Relaxed structures from a DFT study of these cases:
- an O vacancy with added 2 H near the interface of amorphous HfO2 on amorphous InGaZn4O7
- an O vacancy near the interface of amorphous HfO2 on amorphous InGaZn4O7

They can include metastable forms and reference structures, such as a clean host or a free molecule. Learned potentials proposed many of the starting structures, and made any amorphous part.

A periodic cell (Ga11H2Hf40In11O156Zn44, charge +1, net moment 1 μB), relaxed in r2SCAN:
264
Lattice="11 0 0 0 11 0 0 0 26.5684" pbc="T T T"
O 4.367 8.594 0.133
O 10.929 7.121 0.573
O 2.909 6.471 0.665
In 1.516 2.53 0.787
O 9.698 9.502 0.912
O 6.734 8.951 0.954
Zn 0.126 10.808 1.045
Zn 7.327 7.102 1.142
O 6.161 5.538 1.328
Zn 5.911 1.779 1.423
O 1.287 4.467 1.437
O 1.845 9.967 1.42
Zn 2.836 8.36 1.463
O 5.179 10.968 1.533
In 7.967 10.5 1.612
O 10.874 1.595 1.991
Zn 4.413 6.027 1.966
Zn 3.315 0.051 2.108
Zn 10.154 7.944 2.198
O 7.808 1.448 2.294
O 2.648 1.864 2.42
O 5.43 3.218 2.589
Zn 5.511 9.142 2.564
Ga 9.312 2.369 2.747
O 8.909 4.136 2.661
Zn 6.939 4.362 2.699
O 8.413 7.262 2.793
O 4.209 7.796 2.874
Zn 1.469 5.171 3.184
O 3.453 5.401 3.585
O 0.122 6.51 3.644
O 7.038 9.963 3.597
Zn 0.995 1.839 3.671
In 3.74 3.209 3.718
O 10.259 9.178 3.921
O 3.989 10.582 3.974
In 9.054 5.717 4.116
Zn 5.776 0.249 4.391
O 1.72 3.515 4.404
O 9.964 1.885 4.49
Zn 8.213 8.72 4.49
O 7.103 4.888 4.615
Ga 3.592 7.02 4.617
O 2.189 8.369 4.551
Zn 10.152 10.955 4.705
Ga 0.412 7.958 4.764
O 5.028 2.072 5.028
O 1.283 0.315 5.064
Ga 2.744 10.041 5.147
Zn 6.38 3.368 5.464
O 8.29 7.207 5.673
O 5.05 7.386 5.688
Zn 1.059 4.691 5.874
O 10.062 4.968 5.853
Zn 9.576 3.071 6.083
Zn 6.538 6.162 6.075
O 8.894 10.399 6.082
O 2.398 6.104 6.176
O 5.998 10.849 6.387
Ga 1.203 1.366 6.615
O 0.118 7.955 6.578
O 7.779 2.427 6.716
Zn 4.694 1.329 6.776
Zn 5.329 8.969 6.78
Ga 7.686 0.508 6.916
O 0.48 3.011 6.905
O 5.38 4.513 6.863
O 3.283 9.503 6.87
In 9.491 6.584 7.316
Zn 10.204 9.59 7.345
O 2.87 1.144 7.38
Zn 3.737 5.336 7.402
Zn 2.019 7.711 7.519
O 0.112 0.325 7.688
O 7.66 5.542 7.959
In 6.618 3.68 8.405
O 6.305 8.354 8.368
O 5.247 2.053 8.515
Ga 2.69 10.488 8.464
O 7.71 0.29 8.73
Zn 0.669 3.918 8.685
O 10.737 5.615 8.72
O 3.519 6.921 8.704
O 9.401 8.429 8.735
O 2.631 4.178 8.844
O 1.485 9.125 8.857
Zn 3.336 2.397 9.196
Ga 0.263 0.979 9.415
Zn 5.783 0.553 9.597
In 6.766 6.519 9.568
Zn 4.594 8.346 9.589
O 4.218 10.279 9.604
O 2.066 0.833 9.809
O 10.691 2.649 9.797
In 7.727 9.391 9.803
O 5.387 4.954 10.042
In 3.323 5.591 10.347
In 10.929 8.998 10.275
Zn 8.327 1.386 10.416
O 7.41 3.15 10.393
O 10.117 10.965 10.384
Ga 10.319 5.953 10.452
O 8.469 6.15 10.847
O 6.253 8.101 10.876
O 6.949 0.066 11.093
O 4.071 2.149 11.058
O 0.529 7.181 11.078
Zn 5.613 3.375 11.333
In 3.355 0.058 11.515
O 3.77 7.37 11.546
O 9.012 8.94 11.499
Zn 8.443 4.312 11.624
O 10.467 4.597 11.72
Zn 10.767 2.66 11.758
O 2.417 4.724 12.039
O 1.61 9.915 11.956
Zn 2.049 8.043 12.105
O 9.098 1.642 12.331
Zn 9.501 10.679 12.278
Zn 2.73 2.745 12.372
Zn 8.336 7.429 12.474
Ga 5.225 8.074 12.502
O 4.812 9.891 12.595
O 1.034 1.924 12.971
Zn 6.497 10.879 12.952
Zn 0.619 5.465 13.054
O 5.237 3.938 13.173
O 6.567 7.091 13.362
O 3.657 1.013 13.517
O 8.181 4.169 13.551
Zn 3.579 5.065 13.585
O 1.516 7.101 13.725
Zn 1.128 10.925 13.699
O 6.577 1.638 13.891
Ga 8.293 2.335 13.895
O 9.557 6.716 13.855
O 10.301 10.002 13.906
Zn 6.46 5.178 13.957
Zn 10.817 8.119 14.305
O 7.31 9.653 14.276
O 2.942 3.343 14.373
H 4.05 6.253 14.45
O 10.932 4.312 14.634
Zn 4.122 10.336 14.553
Hf 4.808 2.291 14.712
O 4.631 8.355 14.659
O 2.266 9.689 14.861
Hf 1.15 2.742 15.016
O 9.374 1.59 15.209
Hf 9.252 5.295 15.29
Hf 2.736 7.685 15.315
Hf 6.681 8.001 15.421
Hf 8.902 10.365 15.434
O 1.08 0.86 15.57
O 7.199 5.994 15.635
O 4.813 0.664 16.008
O 4.981 3.766 16.112
H 2.431 5.867 16.052
O 0.726 7.941 16.074
O 8.597 8.39 16.103
O 8.127 3.795 16.183
O 7.614 0.425 16.603
O 10.377 10.004 16.726
O 1.851 3.331 16.834
Hf 1.428 10.23 16.843
O 4.994 6.349 16.971
O 5.961 8.979 17.044
O 9.798 6.011 17.07
O 3 8.704 17.094
Hf 8.739 2.127 17.206
Hf 3.353 4.716 17.382
Hf 6.542 4.702 17.352
Hf 10.268 7.954 17.507
Hf 5.856 0.017 17.668
O 10.222 3.505 18.042
O 1.932 0.68 18.097
Hf 4.464 7.856 18.182
O 10.101 1.022 18.321
O 7.206 2.835 18.291
Hf 0.884 2.279 18.515
O 4.903 4.265 18.614
O 2.97 6.294 18.645
O 0.664 9.162 18.589
O 7.643 5.815 18.683
O 8.886 8.62 18.95
O 4.673 9.867 18.933
O 7.395 0.208 19.07
O 5.082 1.479 19.222
O 2.3 3.825 19.223
Hf 9.534 5.115 19.169
O 0.156 6.645 19.233
Hf 9.261 10.61 19.592
O 5.606 7.403 19.855
Hf 4.156 3.219 20.17
Hf 1.73 5.629 20.244
Hf 7.148 1.985 20.296
Hf 7.65 7.686 20.29
O 8.599 3.608 20.361
O 0.572 1.99 20.503
Hf 1.085 8.841 20.462
Hf 4.351 10.959 20.557
O 2.387 10.342 20.659
O 10.861 4.638 20.788
O 8.909 1.122 20.862
O 8.885 6.351 20.968
O 2.579 7.518 20.965
O 10.803 10.333 21.016
O 5.88 3.395 21.15
O 3.323 1.661 21.193
O 3.473 4.878 21.332
O 8.286 9.505 21.28
O 6.124 0.529 21.47
Hf 9.948 2.745 21.579
Hf 4.682 7.329 21.718
Hf 1.552 0.788 21.887
O 4.724 9.405 21.858
O 10.922 7.885 22.031
O 6.704 7.94 22.18
O 1.322 5.772 22.426
Hf 10.122 5.897 22.542
O 7.85 2.535 22.721
O 5.742 5.851 22.671
Hf 6.603 10 22.689
O 1.589 3.003 22.85
Hf 9.932 9.829 22.89
O 10.779 1.087 22.99
Hf 6.489 4.032 23.018
O 1.392 9.678 23.009
O 10.234 3.907 23.246
Hf 2.795 4.442 23.239
O 3.625 7.359 23.434
Hf 1.579 7.625 23.397
O 8.241 5.449 23.527
O 4.571 3.413 23.63
O 8.282 10.843 23.564
O 2.481 0.824 23.752
O 8.869 8.204 23.767
Hf 7.084 7.073 24.13
O 5.705 0.59 24.264
Hf 0.401 2.443 24.52
O 10.961 6.728 24.5
O 6.09 8.902 24.513
Hf 7.724 1.446 24.656
O 2.435 5.665 24.842
O 10.694 9.746 24.844
Hf 4.059 1.795 24.858
O 7.109 3.519 25.019
Zn 9.06 4.121 24.952
Hf 1.796 10.382 25.017
O 9.477 2.085 25.202
O 2.099 8.379 25.25
O 5.586 6.093 25.282
O 2.342 2.95 25.409
Hf 3.886 7.128 25.492
O 10.931 4.117 25.744
Hf 9.843 8.101 25.667
O 3.631 0.003 25.836
O 8.158 7.037 25.942
O 0.826 0.911 26.039
Hf 5.539 10.152 26.087
O 7.261 0.358 26.333
Zn 5.857 4.377 26.304
O 5.015 2.601 26.425
Hf 1.054 5.662 26.389

A periodic cell (Ga11H2Hf40In11O156Zn44), relaxed in r2SCAN:
264
Lattice="11 0 0 0 11 0 0 0 26.5684" pbc="T T T"
O 4.366 8.591 0.137
O 10.932 7.12 0.573
O 2.907 6.471 0.666
In 1.529 2.526 0.782
O 6.748 8.955 0.938
O 9.703 9.504 0.908
Zn 0.133 10.808 1.043
Zn 7.331 7.102 1.135
O 6.161 5.542 1.327
Zn 5.9 1.779 1.42
O 1.29 4.464 1.433
Zn 2.834 8.36 1.463
O 1.839 9.962 1.454
O 5.172 10.965 1.537
In 7.969 10.503 1.603
O 10.88 1.597 1.99
Zn 4.417 6.03 1.965
Zn 3.316 0.048 2.119
Zn 10.157 7.948 2.195
O 7.814 1.445 2.3
O 2.648 1.865 2.422
Zn 5.522 9.136 2.544
O 5.436 3.216 2.595
Ga 9.316 2.368 2.745
O 8.915 4.135 2.661
Zn 6.941 4.363 2.693
O 8.42 7.262 2.793
O 4.213 7.799 2.875
Zn 1.476 5.169 3.179
O 3.455 5.404 3.584
O 0.128 6.507 3.646
O 7.04 9.96 3.593
Zn 0.998 1.839 3.67
In 3.748 3.208 3.716
O 10.262 9.177 3.921
O 3.983 10.593 3.987
In 9.057 5.717 4.114
Zn 5.778 0.244 4.386
O 1.726 3.516 4.405
O 9.97 1.886 4.49
Zn 8.213 8.713 4.479
O 7.109 4.889 4.616
Ga 3.596 7.024 4.614
O 2.191 8.369 4.553
Zn 10.152 10.955 4.707
Ga 0.414 7.957 4.764
O 5.03 2.069 5.034
O 1.279 0.313 5.068
Ga 2.742 10.041 5.153
Zn 6.38 3.366 5.457
O 8.293 7.209 5.673
O 5.051 7.384 5.691
Zn 1.061 4.693 5.871
O 10.064 4.969 5.853
Zn 9.577 3.071 6.082
Zn 6.541 6.162 6.075
O 8.898 10.399 6.086
O 2.398 6.105 6.176
O 6.002 10.842 6.384
Ga 1.202 1.366 6.618
O 0.119 7.955 6.577
O 7.782 2.425 6.714
Zn 4.697 1.32 6.775
Zn 5.33 8.966 6.786
Ga 7.686 0.505 6.918
O 0.482 3.013 6.903
O 5.381 4.514 6.86
O 3.282 9.5 6.874
In 9.491 6.588 7.318
O 2.87 1.141 7.38
Zn 3.74 5.34 7.402
Zn 10.209 9.592 7.353
Zn 2.02 7.712 7.521
O 0.103 0.334 7.69
O 7.661 5.543 7.959
In 6.618 3.68 8.401
O 6.305 8.351 8.371
O 5.254 2.049 8.507
Ga 2.691 10.487 8.468
O 7.708 0.288 8.732
Zn 0.674 3.92 8.685
O 10.736 5.613 8.719
O 3.518 6.922 8.705
O 9.403 8.43 8.739
O 2.635 4.177 8.836
O 1.474 9.132 8.849
Zn 3.339 2.397 9.192
Ga 0.263 0.981 9.419
Zn 5.778 0.56 9.613
In 6.768 6.519 9.572
Zn 4.595 8.345 9.608
O 4.219 10.278 9.6
O 2.065 0.83 9.809
O 10.697 2.654 9.798
In 7.725 9.391 9.808
O 5.388 4.952 10.035
In 3.324 5.588 10.348
In 10.935 9.006 10.289
Zn 8.328 1.385 10.42
O 7.414 3.151 10.388
O 10.112 10.971 10.387
Ga 10.323 5.954 10.452
O 8.473 6.149 10.846
O 6.26 8.097 10.88
O 4.082 2.143 11.037
O 6.954 0.068 11.099
O 0.538 7.179 11.067
Zn 5.615 3.369 11.33
In 3.359 0.056 11.524
O 3.774 7.375 11.537
O 9.017 8.94 11.501
Zn 8.444 4.312 11.627
O 10.469 4.598 11.72
Zn 10.773 2.662 11.761
O 1.601 9.908 11.941
O 2.417 4.713 12.03
Zn 2.053 8.039 12.109
O 9.1 1.648 12.334
Zn 9.489 10.682 12.285
Zn 2.745 2.733 12.376
Zn 8.337 7.43 12.478
Ga 5.221 8.079 12.517
O 4.804 9.888 12.574
O 1.038 1.917 12.968
Zn 6.473 10.876 12.96
Zn 0.616 5.463 13.062
O 5.237 3.926 13.167
O 6.57 7.083 13.354
O 3.68 1.037 13.501
O 8.175 4.168 13.549
Zn 3.576 5.061 13.581
O 1.513 7.099 13.724
Zn 1.126 10.918 13.694
O 6.582 1.633 13.901
Ga 8.293 2.336 13.901
O 9.565 6.715 13.852
O 10.296 10.002 13.908
Zn 6.448 5.177 13.956
Zn 10.823 8.12 14.321
O 7.311 9.649 14.273
O 2.932 3.353 14.382
H 4.04 6.253 14.426
O 10.924 4.307 14.632
Zn 4.119 10.347 14.587
Hf 4.806 2.29 14.705
O 4.653 8.366 14.665
O 2.262 9.681 14.848
Hf 1.146 2.739 15.014
O 9.378 1.594 15.213
Hf 9.245 5.298 15.288
Hf 2.756 7.678 15.303
Hf 6.665 8.002 15.419
Hf 8.9 10.359 15.441
O 1.083 0.854 15.561
O 7.195 5.993 15.629
O 4.81 0.683 16.027
O 4.971 3.778 16.11
H 2.437 5.884 16.078
O 0.731 7.954 16.082
O 8.597 8.386 16.099
O 8.12 3.796 16.181
O 7.614 0.427 16.607
O 10.365 10.014 16.739
O 1.843 3.323 16.837
Hf 1.417 10.212 16.823
O 5.004 6.357 16.973
O 9.792 6.012 17.065
O 3.009 8.701 17.083
O 5.968 8.985 17.052
Hf 8.737 2.131 17.209
Hf 6.535 4.705 17.349
Hf 3.342 4.713 17.374
Hf 10.272 7.954 17.496
Hf 5.855 0.018 17.67
O 10.223 3.514 18.035
O 1.911 0.667 18.089
Hf 4.462 7.856 18.181
O 10.089 1.039 18.334
O 7.203 2.835 18.294
Hf 0.876 2.27 18.511
O 4.9 4.269 18.612
O 0.67 9.151 18.589
O 7.641 5.814 18.681
O 2.977 6.292 18.655
O 4.668 9.869 18.935
O 8.889 8.622 18.953
O 7.392 0.209 19.078
O 5.082 1.481 19.227
O 2.297 3.824 19.222
Hf 9.535 5.116 19.161
O 0.155 6.633 19.228
Hf 9.26 10.614 19.586
O 5.607 7.408 19.858
Hf 4.157 3.221 20.165
Hf 1.731 5.627 20.241
Hf 7.149 1.984 20.305
Hf 7.651 7.69 20.288
O 8.6 3.605 20.359
O 0.57 1.99 20.504
Hf 1.085 8.843 20.462
Hf 4.351 10.961 20.559
O 2.386 10.343 20.659
O 10.855 4.637 20.791
O 8.908 1.115 20.871
O 8.885 6.353 20.961
O 2.575 7.516 20.973
O 10.801 10.332 21.012
O 3.32 1.663 21.189
O 5.877 3.399 21.15
O 3.468 4.871 21.336
O 8.285 9.505 21.284
O 6.121 0.529 21.476
Hf 9.945 2.742 21.578
Hf 4.682 7.33 21.719
Hf 1.551 0.79 21.884
O 4.723 9.406 21.86
O 10.918 7.881 22.03
O 6.703 7.94 22.183
O 1.32 5.767 22.428
Hf 10.119 5.891 22.532
O 7.839 2.535 22.715
O 5.733 5.852 22.673
Hf 6.602 9.999 22.694
O 1.58 2.996 22.846
Hf 9.926 9.834 22.887
O 10.778 1.08 22.992
Hf 6.488 4.035 23.023
O 1.391 9.673 23.003
O 10.226 3.902 23.248
Hf 2.788 4.431 23.24
O 3.625 7.369 23.436
Hf 1.577 7.621 23.393
O 8.238 5.456 23.511
O 4.567 3.409 23.629
O 8.278 10.848 23.566
O 2.486 0.82 23.744
O 8.863 8.214 23.772
Hf 7.084 7.071 24.131
O 5.701 0.589 24.267
Hf 0.388 2.444 24.52
O 10.96 6.728 24.499
O 6.088 8.901 24.516
Hf 7.722 1.457 24.654
O 2.435 5.666 24.84
O 10.693 9.747 24.84
Hf 4.06 1.792 24.862
O 7.11 3.526 25.02
Zn 9.055 4.135 24.958
Hf 1.795 10.381 25.003
O 9.476 2.075 25.205
O 2.094 8.38 25.249
O 5.583 6.095 25.282
O 2.33 2.954 25.396
Hf 3.886 7.13 25.491
O 10.921 4.122 25.746
Hf 9.843 8.1 25.663
O 3.625 10.995 25.835
O 8.171 7.018 25.934
O 0.832 0.908 26.039
Hf 5.538 10.151 26.094
O 7.251 0.376 26.337
Zn 5.846 4.371 26.307
O 4.985 2.604 26.429
Hf 1.053 5.662 26.385

A periodic cell (Ga11H2Hf40In11O156Zn44, charge +2), relaxed in r2SCAN:
264
Lattice="11 0 0 0 11 0 0 0 26.5684" pbc="T T T"
O 4.387 8.567 0.125
O 10.929 7.107 0.564
O 2.912 6.459 0.662
In 1.562 2.522 0.758
O 6.764 8.95 0.94
O 9.725 9.496 0.908
Zn 0.15 10.807 1.049
Zn 7.351 7.098 1.14
O 6.183 5.535 1.293
Zn 5.912 1.777 1.412
O 1.305 4.449 1.418
O 1.872 9.963 1.394
Zn 2.855 8.352 1.459
O 5.193 10.961 1.524
In 7.991 10.5 1.593
O 10.911 1.592 1.971
Zn 4.444 6.02 1.952
Zn 3.335 0.041 2.116
Zn 10.186 7.947 2.199
O 7.836 1.447 2.268
O 2.677 1.864 2.401
O 5.461 3.227 2.567
O 8.955 4.134 2.638
Zn 5.548 9.141 2.561
Ga 9.344 2.365 2.723
Zn 6.98 4.363 2.665
O 8.446 7.254 2.793
O 4.239 7.796 2.856
Zn 1.508 5.164 3.165
O 3.484 5.404 3.574
O 0.163 6.507 3.639
O 7.076 9.959 3.593
Zn 1.023 1.842 3.659
In 3.78 3.206 3.7
O 10.29 9.173 3.926
O 4.027 10.585 3.981
In 9.108 5.701 4.109
Zn 5.822 0.265 4.37
O 1.762 3.513 4.396
Zn 8.246 8.68 4.445
O 10 1.885 4.468
O 2.219 8.375 4.533
O 7.158 4.889 4.583
Ga 3.626 7.034 4.59
Zn 10.181 10.955 4.704
Ga 0.446 7.955 4.767
O 5.07 2.079 5.024
O 1.324 0.322 5.066
Ga 2.775 10.039 5.145
Zn 6.429 3.372 5.439
O 8.349 7.202 5.68
O 5.092 7.399 5.662
Zn 1.111 4.682 5.864
O 10.121 4.973 5.867
Zn 6.598 6.178 6.025
Zn 9.623 3.069 6.065
O 8.969 10.434 6.125
O 2.44 6.118 6.162
O 6.059 10.856 6.373
Ga 1.261 1.359 6.622
O 0.171 7.956 6.587
O 7.829 2.442 6.708
Zn 5.421 8.993 6.696
Zn 4.736 1.317 6.763
O 5.483 4.564 6.833
Ga 7.736 0.53 6.929
O 0.509 2.989 6.901
O 3.3 9.49 6.873
Zn 3.801 5.316 7.308
In 9.566 6.578 7.336
O 2.921 1.139 7.413
Zn 10.246 9.585 7.37
Zn 2.066 7.712 7.51
O 0.255 0.265 7.733
O 7.773 5.526 7.995
O 6.435 8.37 8.301
In 6.687 3.69 8.386
O 5.33 2.064 8.471
Ga 2.697 10.471 8.464
O 7.785 0.32 8.747
Zn 0.755 3.918 8.667
O 2.728 4.14 8.683
O 3.61 6.942 8.694
O 10.867 5.65 8.776
O 9.483 8.424 8.779
O 1.568 9.059 8.942
Zn 3.413 2.384 9.175
Ga 0.308 0.981 9.437
Zn 4.71 8.403 9.382
In 6.833 6.523 9.552
O 4.258 10.284 9.573
Zn 5.775 0.627 9.671
O 10.752 2.664 9.793
In 7.769 9.408 9.772
O 2.104 0.812 9.864
O 5.469 4.938 9.986
In 3.412 5.532 10.223
Zn 8.338 1.424 10.39
O 7.434 3.171 10.416
In 0.002 8.977 10.353
O 10.201 10.95 10.427
Ga 10.401 5.915 10.502
O 8.527 6.152 10.845
O 6.142 8.081 10.814
O 4.219 2.049 11.006
O 6.995 0.065 11.096
Zn 5.62 3.417 11.346
O 0.487 7.174 11.316
In 3.355 -0.001 11.494
O 8.991 8.95 11.501
Zn 8.445 4.323 11.64
Zn 10.819 2.673 11.747
O 2.41 4.501 11.695
O 10.456 4.586 11.81
O 3.807 6.966 11.916
O 1.685 9.754 12.042
Zn 9.419 10.723 12.233
O 9.092 1.705 12.322
Zn 2.776 2.685 12.303
Zn 2.107 7.875 12.253
Zn 8.395 7.398 12.428
Ga 5.217 8.053 12.497
O 4.791 9.885 12.579
Zn 6.42 10.964 12.917
O 1.046 1.896 12.978
O 5.128 4.11 13.159
Zn 3.394 5.24 13.236
Zn 0.361 5.593 13.236
O 6.656 7.117 13.339
O 3.639 1.092 13.506
O 8.138 4.242 13.592
Zn 1.126 10.913 13.696
O 6.505 1.759 13.824
O 9.665 6.658 13.826
Ga 8.247 2.393 13.858
O 1.976 6.59 13.895
O 10.264 10.08 13.855
Zn 6.411 5.222 13.988
O 2.902 3.508 14.329
O 7.233 9.76 14.273
Zn 10.474 8.257 14.51
O 4.608 8.267 14.56
Zn 4.138 10.383 14.555
Hf 4.736 2.385 14.678
O 10.833 4.308 14.809
O 2.292 9.761 14.947
Hf 1.152 2.78 14.959
O 9.287 1.583 15.178
Hf 6.654 8.044 15.322
Hf 9.159 5.332 15.378
Hf 2.712 7.794 15.419
Hf 8.84 10.463 15.365
O 1.013 0.919 15.577
O 7.012 6.002 15.754
O 8.654 8.326 15.88
O 4.832 0.732 15.998
O 0.673 7.862 15.995
O 4.958 3.836 16.145
O 8.133 3.769 16.191
O 3.933 6.492 16.489
O 7.591 0.411 16.632
O 10.315 9.979 16.597
O 1.895 3.29 16.799
H 1.184 5.334 16.787
Hf 1.344 10.358 16.888
O 5.855 8.809 16.991
Hf 8.786 2.088 17.203
H 1.388 5.949 17.175
O 9.723 6.046 17.154
O 2.81 8.833 17.267
Hf 6.587 4.491 17.427
Hf 3.318 4.704 17.39
Hf 10.214 8.012 17.503
Hf 5.825 0.082 17.7
O 10.219 3.519 18.026
O 1.966 0.741 18.115
Hf 4.34 7.907 18.164
O 10.134 0.998 18.269
O 7.204 2.74 18.283
Hf 0.879 2.32 18.52
O 4.874 4.319 18.602
O 0.391 9.361 18.624
O 7.569 5.699 18.694
O 3.051 6.289 18.794
O 8.749 8.604 18.836
O 4.651 9.859 18.886
O 7.395 0.182 19.081
O 5.059 1.455 19.175
O 2.281 3.838 19.209
Hf 9.496 5.117 19.211
O 0.247 6.806 19.271
Hf 9.297 10.566 19.571
O 5.565 7.426 19.792
Hf 4.135 3.204 20.187
O 8.617 3.583 20.324
Hf 1.743 5.623 20.313
Hf 7.601 7.706 20.281
Hf 7.165 1.92 20.364
Hf 1.014 8.766 20.428
O 0.569 1.968 20.483
Hf 4.302 10.924 20.539
O 2.353 10.287 20.615
O 8.957 1.096 20.824
O 10.862 4.655 20.754
O 8.884 6.374 20.921
O 2.54 7.513 21.046
O 10.796 10.293 21.035
O 5.875 3.387 21.099
O 3.304 1.634 21.162
O 8.28 9.477 21.225
O 3.438 4.806 21.363
O 6.081 0.511 21.456
Hf 9.97 2.735 21.571
Hf 4.663 7.309 21.698
O 4.7 9.393 21.827
Hf 1.529 0.733 21.88
O 10.919 7.862 22.023
O 6.676 7.94 22.165
O 1.309 5.729 22.453
O 7.811 2.5 22.628
O 5.733 5.828 22.599
Hf 10.091 5.914 22.565
Hf 6.569 9.991 22.697
O 1.523 2.955 22.805
Hf 9.93 9.81 22.905
O 10.758 1.06 22.971
Hf 6.477 4.024 22.993
O 1.38 9.662 23.011
O 10.197 3.91 23.225
Hf 2.749 4.361 23.292
O 3.658 7.368 23.435
Hf 1.607 7.604 23.377
O 8.218 5.45 23.486
O 8.267 10.83 23.521
O 4.566 3.377 23.586
O 2.492 0.791 23.722
O 8.873 8.18 23.742
Hf 7.077 7.062 24.125
O 5.71 0.559 24.224
Hf 0.38 2.414 24.509
O 10.956 6.724 24.486
O 6.099 8.893 24.503
Hf 7.715 1.43 24.636
Hf 4.079 1.759 24.835
O 2.431 5.668 24.832
O 10.685 9.745 24.847
O 7.117 3.5 24.969
Zn 9.057 4.114 24.951
Hf 1.808 10.361 25.011
O 9.47 2.058 25.174
O 5.585 6.057 25.235
O 2.105 8.361 25.236
O 2.352 2.97 25.315
Hf 3.894 7.107 25.489
O 10.934 4.105 25.719
Hf 9.845 8.089 25.667
O 3.643 10.979 25.816
O 8.163 7.019 25.917
O 0.855 0.92 26.021
Hf 5.551 10.129 26.102
O 7.274 0.349 26.303
Zn 5.863 4.349 26.289
O 5.006 2.579 26.393
Hf 1.056 5.654 26.383
